Relaxed structures from a DFT study of an N vacancy near the interface of Al2O3 on Al0.25Ga0.75N(0001)

They can include metastable forms and reference structures, such as a clean host or a free molecule. Learned potentials proposed many of the starting structures, and made any amorphous part.

A periodic cell (Al71Ga56H4N74O79, net moment 1 μB), relaxed in r2SCAN:
284
Lattice="11.4785 0 0 -0.4415 11.47 0 -0.3357 -0.4538 23.5157" pbc="T T T"
N 3.477 0.891 0.028
N 5.568 3.185 0.044
N 8.711 2.41 0.148
N 2.519 4.015 0.125
N 10.939 4.812 0.113
N 7.839 5.507 0.072
N 0.789 10.107 0.065
N 0.346 1.705 0.183
N 4.701 6.3 0.208
N 6.911 8.603 0.19
N 6.52 0.173 0.318
N 1.716 7.106 0.305
N 10.044 7.861 0.344
N 3.931 9.341 0.27
N 9.096 10.931 0.324
Al 5.16 1.466 0.734
Ga 2.171 2.192 0.724
Ga 10.462 3.024 0.742
Ga 7.339 3.731 0.689
Ga 4.313 4.474 0.771
Ga 1.208 5.27 0.808
Ga 9.566 6.017 0.82
Ga 6.531 6.772 0.785
Ga 2.54 10.632 0.781
Ga 10.94 11.362 0.785
Al 8.268 0.731 0.875
Al 3.476 7.581 0.855
Ga 0.347 8.392 0.898
Ga 8.658 9.102 0.905
Al 5.654 9.845 0.865
N 11.348 -0.052 2.715
N 5.152 1.396 2.681
N 2.144 2.178 2.699
N 10.496 2.997 2.695
N 7.386 3.739 2.69
N 4.308 4.496 2.73
N 6.517 6.805 2.74
N 3.393 7.561 2.739
N 8.217 0.698 2.754
N 1.229 5.319 2.759
N 9.61 6.038 2.775
N 8.717 9.1 2.821
N 5.648 9.897 2.751
N 2.517 10.669 2.761
N 0.397 8.367 2.855
Al 6.488 0.189 3.341
Al 3.424 0.934 3.346
Ga 0.347 1.732 3.337
Ga 8.723 2.487 3.348
Ga 5.629 3.198 3.322
Ga 2.539 3.986 3.344
Ga 3.855 9.363 3.346
Ga 10.941 4.763 3.384
Ga 7.83 5.513 3.362
Ga 4.749 6.286 3.358
Al 1.679 7.056 3.39
Ga 10.073 7.829 3.409
Ga 6.946 8.585 3.408
Ga 9.14 10.908 3.375
Ga 0.748 10.21 3.513
N 6.521 0.172 5.242
N 3.385 0.851 5.266
N 0.307 1.772 5.293
N 8.779 2.477 5.308
N 5.643 3.2 5.282
N 2.556 3.952 5.296
N 10.925 4.71 5.344
N 7.826 5.547 5.317
N 4.812 6.303 5.315
N 1.701 6.965 5.276
N 3.85 9.362 5.296
N 9.176 10.841 5.329
N 10.09 7.861 5.357
N 7.006 8.557 5.359
Ga -0.038 -0.085 5.833
Ga 8.29 0.682 5.92
Ga 5.171 1.413 5.905
Ga 2.096 2.177 5.94
Al 10.492 2.969 5.947
Ga 7.415 3.733 5.916
Ga 4.324 4.497 5.891
Ga 9.626 6.042 5.927
Al 6.543 6.802 5.913
Ga 3.436 7.555 5.921
Al 8.762 9.085 5.93
Ga 5.648 9.86 5.914
Al 2.558 10.57 5.935
Ga 1.228 5.219 5.956
Ga 0.463 8.34 5.964
N -0.027 -0.08 7.84
N 4.276 4.483 7.834
N 6.542 6.798 7.801
N 8.76 9.084 7.824
N 2.562 10.587 7.82
N 8.294 0.694 7.878
N 5.164 1.43 7.853
N 2.066 2.213 7.918
N 10.501 2.89 7.857
N 7.443 3.687 7.87
N 1.258 5.202 7.934
N 9.622 5.997 7.869
N 3.44 7.605 7.874
N 0.351 8.278 7.927
N 5.587 9.864 7.862
Ga 5.633 3.223 8.439
Ga 4.769 6.285 8.417
Ga 6.971 8.609 8.44
Ga 6.511 0.179 8.5
Ga 3.398 0.908 8.506
Al 0.338 1.665 8.512
Al 8.754 2.436 8.462
Al 2.58 3.952 8.482
Ga 10.913 4.705 8.51
Ga 7.846 5.511 8.47
Ga 1.691 7.025 8.521
Ga 10.058 7.774 8.512
Al 3.861 9.358 8.472
Ga 0.806 10.067 8.532
Ga 9.218 10.872 8.464
N 8.783 2.453 10.346
N 4.776 6.267 10.337
N 5.61 3.258 10.376
N 2.661 3.964 10.393
N 7.818 5.522 10.42
N 6.945 8.688 10.375
N 3.86 9.404 10.367
N 9.233 10.871 10.418
N 6.47 0.194 10.462
N 3.375 0.875 10.477
N 0.308 1.663 10.473
N 10.882 4.682 10.483
N 1.703 7.012 10.495
N 10.063 7.744 10.461
N 0.857 10.034 10.499
Ga 7.412 3.7 10.917
Ga 1.242 5.183 10.896
Ga 5.13 1.502 11.028
Al 10.466 2.913 11.039
Al 4.39 4.551 10.988
Ga 6.511 6.854 10.961
Ga 3.503 7.585 10.978
Ga 8.756 9.1 10.994
Al 5.602 9.897 10.989
Ga 8.295 0.666 11.054
Ga 2.087 2.212 11.058
Ga 0.344 8.243 11.142
Al 2.558 10.587 11.113
Ga -0.053 -0.197 11.179
Ga 9.545 5.995 11.179
H 8.345 0.65 12.588
O 4.751 4.759 12.748
O 1.172 4.981 12.727
O 6.605 7.334 12.727
O 5.343 9.897 12.73
O 4.737 2.02 12.848
O 7.344 3.35 12.752
O 3.881 7.471 12.782
O 9.072 8.96 12.82
O 10.415 2.964 12.868
O 2.597 10.78 12.909
O 1.871 2.411 12.982
O 9.007 6.1 13.011
O 0.239 7.871 13.048
O -0.24 10.724 12.987
Al 5.696 3.382 13.626
Al 8.164 7.643 13.555
Al 8.771 2.846 13.748
Al 0.52 3.553 13.668
Al 5.328 8.282 13.698
Al 3.995 6.023 13.805
Al 0.842 6.368 13.785
Al 4.175 10.726 13.831
Al 10.578 9.189 13.946
Al 3.321 2.166 13.984
Al 1.144 11.157 14.186
O 8.688 1.276 14.619
O -0.361 5.349 14.599
O 2.411 6.168 14.656
O 5.547 0.397 14.817
O 4.142 3.543 14.839
Al 9.337 5.699 14.799
O 6.969 8.556 14.755
O 5.107 6.765 14.922
O 4.249 9.299 14.867
O 3.097 0.694 14.999
O 9.604 7.599 14.986
O 0.439 0.803 15.057
O 6.684 2.912 15.09
O 9.031 3.945 15.056
O 0.754 9.652 15.122
O 9.478 10.191 15.117
Al 10.168 0.445 15.258
Al 7.045 1.085 15.438
O 0.867 3.353 15.403
O 7.528 5.847 15.527
Al 8.005 9.543 15.844
Al 6.514 7.23 16.014
Al 7.498 4.136 16.184
Al -0.11 4.743 16.332
Al 4.51 0.757 16.355
Al 2.358 6.356 16.425
O 7.268 11.01 16.413
Al 0.555 1.929 16.553
Al 4.348 3.869 16.583
Al 4.032 9.033 16.559
O 2.517 8.106 16.736
O 10.309 1.285 16.779
O 9.75 5.693 16.82
Al 0.993 9.12 16.775
O 0.741 6.148 16.879
Al 9.653 7.475 16.907
O 6.149 1.341 17.039
O 7.99 8.169 16.982
O 3.815 2.274 17.131
O 5.928 4.426 17.23
O 5.313 7.949 17.224
O 3.267 5.119 17.293
O 10.809 8.784 17.299
O 3.949 10.665 17.298
O -0.207 3.413 17.551
O 8.486 3.707 17.671
Al 7.159 0.292 17.936
O 1.511 1.325 17.992
Al 9.609 2.388 17.952
O 1.568 9.812 18.367
Al 9.075 5.254 18.559
O 8.483 1.112 18.652
Al 3.262 2.239 18.81
O 9.723 7.125 18.863
Al 5.062 7.586 18.946
Al 10.27 9.21 18.974
Al 1.516 -0.079 19.103
Al 5.884 4.551 19.053
O 5.894 10.709 19.092
O 2.098 3.596 19.211
Al 2.919 5.225 19.246
O 8.674 10.022 19.209
Al 4.077 10.575 19.219
O -0.639 10.927 19.181
Al 0.271 3.371 19.338
O 4.642 5.924 19.308
O 3.738 8.736 19.266
O 1.681 6.568 19.362
O 3.394 0.533 19.474
O 10.554 2.066 19.483
O 4.779 3.198 19.532
O 10.637 4.85 19.5
Al 1.941 8.372 19.531
Al 9.841 0.396 19.565
O 7.521 5.133 19.576
Al -0.187 6.582 19.697
Al 7.1 9.602 19.722
O 6.49 8.008 19.81
O 0.114 8.437 19.956
O 1.573 -0.338 21.023
O 6.698 1.996 21.218
O 0.535 3.532 21.222
O 3.033 5.044 21.177
O 3.973 10.536 21.2
O 9.28 0.532 21.29
O 3.391 2.208 21.437
Al 5.213 2.858 21.419
O 5.783 4.684 21.427
O 2.039 8.592 21.353
O 8.921 3.773 21.471
Al 7.58 5.056 21.516
O 10.811 6.297 21.462
O 7.217 9.681 21.494
Al 3.171 0.381 21.557
O 8.015 6.852 21.615
O 4.81 7.567 21.606
O 10.01 9.204 21.624
Al 0.462 9.523 21.631
Al 10.58 4.473 21.713
Al 8.318 2.043 21.767
Al 2.226 3.562 21.759
Al 6.614 7.997 21.76
Al 4.456 5.819 21.856
Al 3.657 8.93 21.918
Al 9.626 7.467 22.03
Al 8.729 10.399 22.023
H 0.011 1.241 22.676
H 6.208 -0.299 22.807
H 1.327 6.69 22.801

A periodic cell (Al71Ga56H4N74O79, charge +1), relaxed in r2SCAN:
284
Lattice="11.4785 0 0 -0.4415 11.47 0 -0.3357 -0.4538 23.5157" pbc="T T T"
N 3.484 0.884 0.031
N 5.572 3.177 0.049
N 2.523 4.002 0.124
N 10.943 4.795 0.111
N 7.837 5.496 0.071
N 0.796 10.092 0.074
N 0.351 1.68 0.208
N 8.717 2.4 0.152
N 4.704 6.291 0.206
N 6.914 8.595 0.191
N 6.53 0.165 0.32
N 1.725 7.086 0.291
N 10.037 7.845 0.338
N 3.937 9.333 0.267
N 9.112 10.924 0.34
Al 5.169 1.46 0.726
Ga 2.177 2.183 0.719
Ga 10.468 3.009 0.742
Ga 7.342 3.72 0.681
Ga 4.317 4.465 0.762
Ga 1.211 5.254 0.798
Ga 9.564 5.996 0.804
Ga 6.532 6.762 0.776
Al 3.481 7.572 0.843
Ga 2.552 10.623 0.763
Ga 10.953 11.336 0.808
Al 8.277 0.723 0.877
Ga 0.347 8.36 0.855
Ga 8.657 9.092 0.896
Al 5.659 9.839 0.858
N 5.162 1.39 2.678
N 2.146 2.171 2.703
N 10.509 2.968 2.703
N 7.392 3.724 2.688
N 4.308 4.49 2.728
N 6.515 6.797 2.736
N 3.39 7.559 2.736
N 5.65 9.893 2.75
N 8.232 0.683 2.76
N 1.231 5.308 2.759
N 9.605 6.01 2.764
N 0.384 8.316 2.818
N 8.713 9.09 2.817
N 2.528 10.664 2.761
N 10.944 11.366 2.773
Al 6.495 0.185 3.336
Al 3.436 0.941 3.331
Ga 0.361 1.706 3.343
Ga 8.728 2.477 3.348
Ga 5.632 3.195 3.313
Ga 2.542 3.981 3.336
Ga 4.747 6.28 3.347
Ga 3.866 9.357 3.337
Ga 10.944 4.745 3.373
Ga 7.823 5.499 3.352
Al 1.679 7.044 3.368
Ga 10.049 7.801 3.369
Ga 6.941 8.575 3.398
Ga 0.788 10.114 3.428
Ga 9.145 10.889 3.381
N 6.521 0.176 5.24
N 3.4 0.904 5.253
N 0.319 1.705 5.308
N 8.784 2.473 5.31
N 5.643 3.217 5.276
N 2.539 3.982 5.294
N 10.928 4.698 5.338
N 7.809 5.545 5.309
N 4.79 6.316 5.308
N 1.661 7.052 5.271
N 10.029 7.839 5.325
N 3.831 9.383 5.295
N 9.175 10.83 5.339
N 6.985 8.559 5.352
Ga 11.375 -0.085 5.944
Ga 8.283 0.686 5.927
Ga 5.193 1.443 5.906
Al 10.5 2.953 5.949
Ga 7.415 3.734 5.917
Ga 4.319 4.508 5.89
Ga 9.601 6.01 5.921
Al 6.527 6.802 5.909
Ga 3.432 7.573 5.922
Ga 0.325 8.296 5.929
Al 8.726 9.08 5.93
Ga 5.647 9.867 5.918
Al 2.658 10.669 5.949
Ga 2.096 2.204 5.951
Ga 1.216 5.25 5.953
N 4.272 4.495 7.829
N 6.535 6.806 7.795
N 8.752 9.095 7.82
N 2.56 10.605 7.81
N -0.045 -0.062 7.892
N 8.29 0.703 7.881
N 5.161 1.443 7.851
N 2.06 2.231 7.92
N 10.502 2.899 7.855
N 7.443 3.697 7.868
N 1.252 5.229 7.922
N 9.622 6.011 7.859
N 3.435 7.623 7.866
N 0.352 8.329 7.861
N 5.583 9.876 7.859
Ga 5.632 3.238 8.444
Ga 4.763 6.296 8.419
Ga 6.962 8.614 8.446
Ga 6.505 0.192 8.508
Ga 3.399 0.935 8.52
Al 0.335 1.69 8.541
Al 8.751 2.447 8.467
Al 2.576 3.974 8.484
Ga 10.908 4.718 8.511
Ga 7.841 5.522 8.472
Ga 1.685 7.052 8.507
Ga 10.052 7.792 8.506
Al 3.862 9.37 8.477
Ga 0.807 10.094 8.548
Ga 9.193 10.877 8.497
N 8.781 2.464 10.348
N 4.77 6.28 10.334
N 5.607 3.271 10.376
N 2.656 3.981 10.389
N 7.816 5.536 10.417
N 10.068 7.76 10.446
N 6.941 8.698 10.375
N 3.856 9.417 10.365
N 9.223 10.882 10.436
N 6.464 0.206 10.464
N 3.37 0.89 10.479
N 0.306 1.677 10.485
N 10.88 4.695 10.476
N 1.694 7.033 10.472
N 0.854 10.045 10.497
Ga 7.41 3.714 10.923
Ga 1.238 5.202 10.893
Ga 5.128 1.516 11.037
Al 10.461 2.928 11.049
Al 4.387 4.563 10.991
Ga 6.506 6.863 10.966
Ga 3.497 7.598 10.979
Ga 8.751 9.107 11.004
Al 5.599 9.908 10.996
Ga 8.286 0.682 11.068
Ga 2.085 2.232 11.073
Al 2.557 10.6 11.119
Ga -0.058 -0.184 11.192
Ga 9.544 6.008 11.179
Ga 0.342 8.256 11.153
H 8.328 0.664 12.6
O 4.751 4.767 12.747
O 1.174 4.998 12.719
O 6.603 7.344 12.727
O 5.336 9.907 12.732
O 4.733 2.027 12.849
O 7.341 3.358 12.751
O 3.876 7.477 12.778
O 9.075 8.956 12.82
O 10.411 2.977 12.871
O 2.593 10.783 12.908
O 1.87 2.429 12.987
O 9.009 6.105 13.005
O 0.24 7.875 13.044
O -0.24 10.724 12.987
Al 5.695 3.389 13.631
Al 8.162 7.644 13.562
Al 0.513 3.576 13.677
Al 5.326 8.292 13.703
Al 8.766 2.849 13.754
Al 3.995 6.03 13.806
Al 0.845 6.376 13.79
Al 4.169 10.738 13.839
Al 3.317 2.173 13.991
Al 10.578 9.188 13.957
Al 1.144 11.156 14.191
O 8.693 1.278 14.621
O -0.355 5.341 14.591
O 2.413 6.171 14.658
O 5.552 0.403 14.819
O 4.146 3.55 14.839
Al 9.342 5.699 14.798
O 6.971 8.562 14.757
O 5.108 6.774 14.919
O 4.246 9.306 14.869
O 3.103 0.689 14.993
O 9.614 7.598 14.983
O 0.442 0.801 15.063
O 6.691 2.915 15.088
O 9.034 3.949 15.058
O 0.751 9.646 15.12
O 9.477 10.192 15.118
Al 10.169 0.446 15.264
Al 7.05 1.088 15.442
O 0.871 3.353 15.406
O 7.531 5.852 15.519
Al 8.004 9.547 15.85
Al 6.516 7.233 16.015
Al 7.502 4.14 16.183
Al -0.108 4.743 16.335
Al 4.518 0.759 16.358
Al 2.36 6.359 16.427
O 7.272 11.015 16.42
Al 0.557 1.931 16.557
Al 4.35 3.872 16.584
Al 4.035 9.035 16.56
O 2.521 8.107 16.739
O 10.312 1.286 16.785
O 9.753 5.691 16.817
Al 0.995 9.117 16.775
O 0.739 6.155 16.87
Al 9.656 7.474 16.907
O 6.152 1.347 17.043
O 7.994 8.168 16.981
O 3.815 2.274 17.125
O 5.93 4.432 17.226
O 5.315 7.95 17.226
O 3.267 5.12 17.297
O 10.81 8.784 17.3
O 3.954 10.666 17.302
O -0.203 3.416 17.556
O 8.487 3.707 17.672
Al 7.16 0.297 17.942
O 1.518 1.329 17.998
Al 9.609 2.388 17.957
O 1.569 9.811 18.368
Al 9.077 5.252 18.56
O 8.485 1.112 18.662
Al 3.256 2.234 18.802
O 9.726 7.117 18.865
Al 5.066 7.585 18.946
Al 5.885 4.548 19.046
Al 10.275 9.213 18.972
Al 1.519 -0.081 19.105
O 5.898 10.712 19.099
O 2.103 3.594 19.219
Al 2.92 5.225 19.246
O 8.68 10.021 19.22
Al 4.082 10.574 19.219
O -0.634 10.927 19.183
Al 0.276 3.364 19.34
O 4.645 5.922 19.315
O 3.741 8.734 19.274
O 1.68 6.566 19.361
O 3.396 0.53 19.48
O 10.556 2.064 19.487
O 4.783 3.192 19.528
O 10.637 4.842 19.513
Al 1.943 8.37 19.529
Al 9.845 0.394 19.57
O 7.521 5.129 19.576
Al -0.185 6.579 19.699
Al 7.103 9.607 19.73
O 6.491 8.013 19.815
O 0.113 8.436 19.959
O 1.575 -0.343 21.029
O 6.7 1.984 21.226
O 0.538 3.52 21.226
O 3.031 5.042 21.18
O 3.979 10.533 21.204
O 9.291 0.528 21.299
O 3.4 2.203 21.443
Al 5.215 2.85 21.405
O 5.784 4.674 21.429
O 2.039 8.586 21.356
Al 3.177 0.378 21.548
O 8.92 3.765 21.474
Al 7.579 5.046 21.506
O 10.816 6.293 21.468
O 7.227 9.677 21.505
O 8.012 6.842 21.614
O 4.814 7.56 21.61
O 10.017 9.197 21.638
Al 0.464 9.517 21.625
Al 10.582 4.465 21.698
Al 8.322 2.035 21.765
Al 2.231 3.555 21.751
Al 4.459 5.812 21.848
Al 6.616 7.992 21.754
Al 3.662 8.923 21.908
Al 9.623 7.459 22.021
Al 8.741 10.395 22.03
H 0.009 1.196 22.702
H 6.221 -0.305 22.809
H 1.348 6.66 22.785

A periodic cell (Al71Ga56H4N74O79, charge +2, net moment 1 μB), relaxed in r2SCAN:
284
Lattice="11.4785 0 0 -0.4415 11.47 0 -0.3357 -0.4538 23.5157" pbc="T T T"
N 3.489 0.891 0.021
N 8.719 2.401 0.149
N 5.575 3.178 0.052
N 2.528 4 0.119
N 10.943 4.797 0.104
N 7.837 5.495 0.071
N 0.799 10.091 0.079
N 0.353 1.689 0.194
N 4.708 6.29 0.201
N 6.918 8.592 0.189
N 6.532 0.165 0.316
N 1.734 7.077 0.277
N 10.034 7.841 0.331
N 3.945 9.329 0.254
N 9.107 10.924 0.331
Al 5.175 1.463 0.718
Ga 2.181 2.185 0.706
Ga 10.465 3.015 0.73
Ga 7.343 3.72 0.673
Ga 2.576 10.627 0.717
Ga 4.321 4.465 0.754
Ga 1.213 5.246 0.786
Ga 9.562 5.992 0.793
Ga 6.534 6.761 0.769
Al 3.488 7.57 0.831
Ga 0.347 8.335 0.808
Al 5.666 9.838 0.847
Ga 10.941 11.351 0.763
Al 8.275 0.727 0.868
Ga 8.658 9.092 0.886
N 5.164 1.391 2.675
N 2.146 2.169 2.698
N 10.509 2.97 2.699
N 7.394 3.725 2.686
N 4.309 4.491 2.725
N 6.516 6.798 2.734
N 3.392 7.56 2.73
N 5.655 9.893 2.745
N 2.555 10.669 2.735
N 8.234 0.684 2.757
N 1.232 5.305 2.752
N 9.606 6.011 2.76
N 0.384 8.301 2.801
N 8.719 9.092 2.814
N 10.936 11.379 2.755
Ga 0.801 10.113 3.18
Al 6.495 0.186 3.327
Al 3.442 0.948 3.321
Ga 0.363 1.718 3.33
Ga 8.728 2.48 3.342
Ga 5.635 3.198 3.303
Ga 2.546 3.98 3.327
Ga 7.822 5.498 3.342
Ga 4.751 6.278 3.341
Ga 3.879 9.35 3.327
Ga 10.945 4.747 3.363
Al 1.689 7.034 3.356
Ga 10.044 7.797 3.355
Ga 6.944 8.573 3.39
Ga 9.139 10.89 3.368
N 6.513 0.175 5.236
N 3.401 0.906 5.247
N 0.316 1.726 5.303
N 8.783 2.475 5.309
N 5.643 3.221 5.27
N 2.544 3.971 5.288
N 10.928 4.709 5.333
N 7.803 5.543 5.303
N 4.789 6.317 5.305
N 1.671 7.033 5.264
N 10.023 7.835 5.318
N 6.993 8.557 5.348
N 3.841 9.376 5.287
N 9.164 10.832 5.332
Ga 8.257 0.699 5.931
Ga 5.202 1.457 5.907
Ga 7.411 3.736 5.918
Ga 4.32 4.509 5.891
Ga 9.581 5.995 5.924
Al 6.526 6.802 5.909
Ga 3.44 7.569 5.929
Al 8.725 9.08 5.938
Ga 5.666 9.861 5.92
Ga 11.242 0.048 6.017
Ga 2.1 2.203 5.961
Al 10.489 2.979 5.952
Ga 1.224 5.22 5.958
Ga 0.291 8.122 5.992
Al 2.769 10.698 5.99
N 5.158 1.443 7.849
N 4.27 4.494 7.828
N 6.535 6.806 7.794
N 8.753 9.096 7.824
N 2.564 10.606 7.82
N -0.056 -0.053 7.913
N 8.286 0.702 7.881
N 2.058 2.229 7.923
N 10.501 2.901 7.855
N 7.441 3.697 7.867
N 1.252 5.227 7.922
N 9.619 6.012 7.859
N 3.434 7.622 7.868
N 0.348 8.316 7.878
N 5.582 9.875 7.858
Ga 4.766 6.292 8.426
Ga 6.5 0.192 8.518
Ga 3.399 0.945 8.539
Al 8.748 2.448 8.475
Ga 5.631 3.239 8.451
Al 2.578 3.974 8.493
Ga 10.906 4.721 8.522
Ga 7.836 5.52 8.48
Ga 1.697 7.041 8.531
Ga 10.035 7.787 8.532
Ga 6.958 8.61 8.455
Al 3.868 9.362 8.493
Ga 0.807 10.092 8.548
Ga 9.172 10.872 8.526
Al 0.336 1.705 8.567
N 4.769 6.279 10.336
N 8.779 2.462 10.352
N 5.606 3.27 10.377
N 2.655 3.98 10.393
N 7.815 5.536 10.421
N 6.939 8.698 10.379
N 3.855 9.415 10.371
N 6.46 0.206 10.467
N 3.368 0.89 10.486
N 0.305 1.68 10.496
N 10.878 4.695 10.481
N 1.694 7.032 10.482
N 10.064 7.76 10.459
N 0.851 10.045 10.491
N 9.217 10.881 10.451
Ga 7.408 3.714 10.931
Ga 1.237 5.199 10.906
Ga 5.127 1.517 11.05
Al 4.387 4.562 11
Ga 6.504 6.861 10.976
Ga 3.499 7.596 10.993
Ga 8.744 9.106 11.023
Al 5.598 9.908 11.007
Ga 8.279 0.685 11.082
Ga 2.085 2.233 11.091
Al 10.457 2.929 11.063
Al 2.554 10.598 11.124
Ga -0.06 -0.184 11.204
Ga 9.541 6.006 11.194
Ga 0.34 8.256 11.165
H 8.314 0.66 12.612
O 4.756 4.77 12.75
O 1.175 4.998 12.726
O 6.605 7.348 12.732
O 5.335 9.909 12.738
O 7.341 3.357 12.754
O 3.877 7.476 12.786
O 9.075 8.953 12.831
O 4.729 2.03 12.852
O 10.407 2.979 12.878
O 2.589 10.779 12.908
O 1.867 2.43 12.994
O 9.008 6.102 13.012
O 0.241 7.872 13.048
O -0.238 10.72 12.988
Al 5.695 3.39 13.637
Al 8.162 7.641 13.575
Al 0.507 3.581 13.689
Al 5.326 8.294 13.713
Al 8.761 2.85 13.765
Al 3.998 6.028 13.815
Al 0.848 6.376 13.799
Al 4.164 10.741 13.846
Al 3.314 2.175 14
Al 10.579 9.184 13.971
Al 1.143 11.155 14.197
O 8.693 1.275 14.624
O -0.353 5.335 14.594
O 2.415 6.171 14.663
O 5.553 0.405 14.821
O 4.146 3.554 14.84
Al 9.344 5.697 14.806
O 6.971 8.562 14.763
O 5.111 6.775 14.925
O 4.244 9.307 14.872
O 3.106 0.683 14.991
O 9.618 7.596 14.987
O 0.443 0.799 15.067
O 6.695 2.915 15.089
O 9.037 3.948 15.066
O 0.749 9.642 15.12
O 9.478 10.191 15.125
Al 10.169 0.445 15.271
Al 7.052 1.088 15.446
O 0.875 3.353 15.414
O 7.535 5.855 15.52
Al 8.003 9.55 15.857
Al 6.518 7.233 16.021
Al 7.503 4.142 16.187
Al -0.106 4.743 16.342
Al 4.52 0.759 16.36
Al 2.361 6.359 16.432
O 7.272 11.018 16.425
Al 0.557 1.931 16.561
Al 4.348 3.874 16.586
Al 4.036 9.035 16.562
O 2.523 8.107 16.746
O 10.313 1.287 16.791
O 9.754 5.691 16.822
Al 0.996 9.115 16.777
O 0.738 6.159 16.871
Al 9.658 7.473 16.911
O 6.151 1.35 17.046
O 7.996 8.169 16.987
O 3.813 2.274 17.121
O 5.929 4.436 17.223
O 5.316 7.951 17.23
O 3.265 5.119 17.303
O 10.812 8.782 17.303
O 3.953 10.667 17.305
O -0.203 3.418 17.563
O 8.486 3.708 17.677
Al 7.158 0.302 17.946
O 1.521 1.334 18.003
Al 9.607 2.389 17.961
O 1.572 9.811 18.369
Al 9.077 5.251 18.562
O 8.483 1.114 18.668
Al 3.251 2.233 18.795
O 9.729 7.114 18.871
Al 5.066 7.582 18.947
Al 5.886 4.548 19.041
Al 10.277 9.216 18.97
Al 1.519 -0.081 19.103
O 5.899 10.711 19.097
O 2.104 3.593 19.228
Al 2.92 5.225 19.244
O 8.684 10.021 19.231
Al 4.085 10.575 19.215
O -0.632 10.928 19.183
Al 0.277 3.359 19.342
O 4.646 5.92 19.321
O 3.744 8.733 19.285
O 1.68 6.567 19.361
O 3.396 0.531 19.484
O 10.555 2.063 19.49
O 4.785 3.191 19.523
O 10.635 4.838 19.528
Al 1.944 8.369 19.525
Al 9.846 0.394 19.569
O 7.52 5.129 19.576
Al -0.181 6.579 19.699
Al 7.103 9.604 19.723
O 6.495 8.009 19.812
O 0.114 8.44 19.962
O 1.576 -0.342 21.031
O 6.698 1.976 21.227
O 0.538 3.511 21.23
O 3.028 5.046 21.181
O 3.984 10.535 21.203
O 9.294 0.528 21.3
O 3.406 2.206 21.442
Al 5.216 2.848 21.389
O 5.785 4.667 21.43
O 2.04 8.585 21.356
Al 3.183 0.381 21.53
O 8.917 3.764 21.474
Al 7.578 5.043 21.498
O 10.824 6.297 21.47
O 7.221 9.675 21.502
O 8.012 6.838 21.613
O 4.82 7.556 21.609
O 10.018 9.197 21.644
Al 0.464 9.516 21.61
Al 2.233 3.554 21.74
Al 10.581 4.466 21.68
Al 6.618 7.989 21.745
Al 8.323 2.034 21.757
Al 4.463 5.809 21.838
Al 3.669 8.92 21.887
Al 9.62 7.457 22.008
Al 8.734 10.393 22.016
H 0.012 1.22 22.687
H 6.222 -0.304 22.804
H 1.366 6.642 22.77
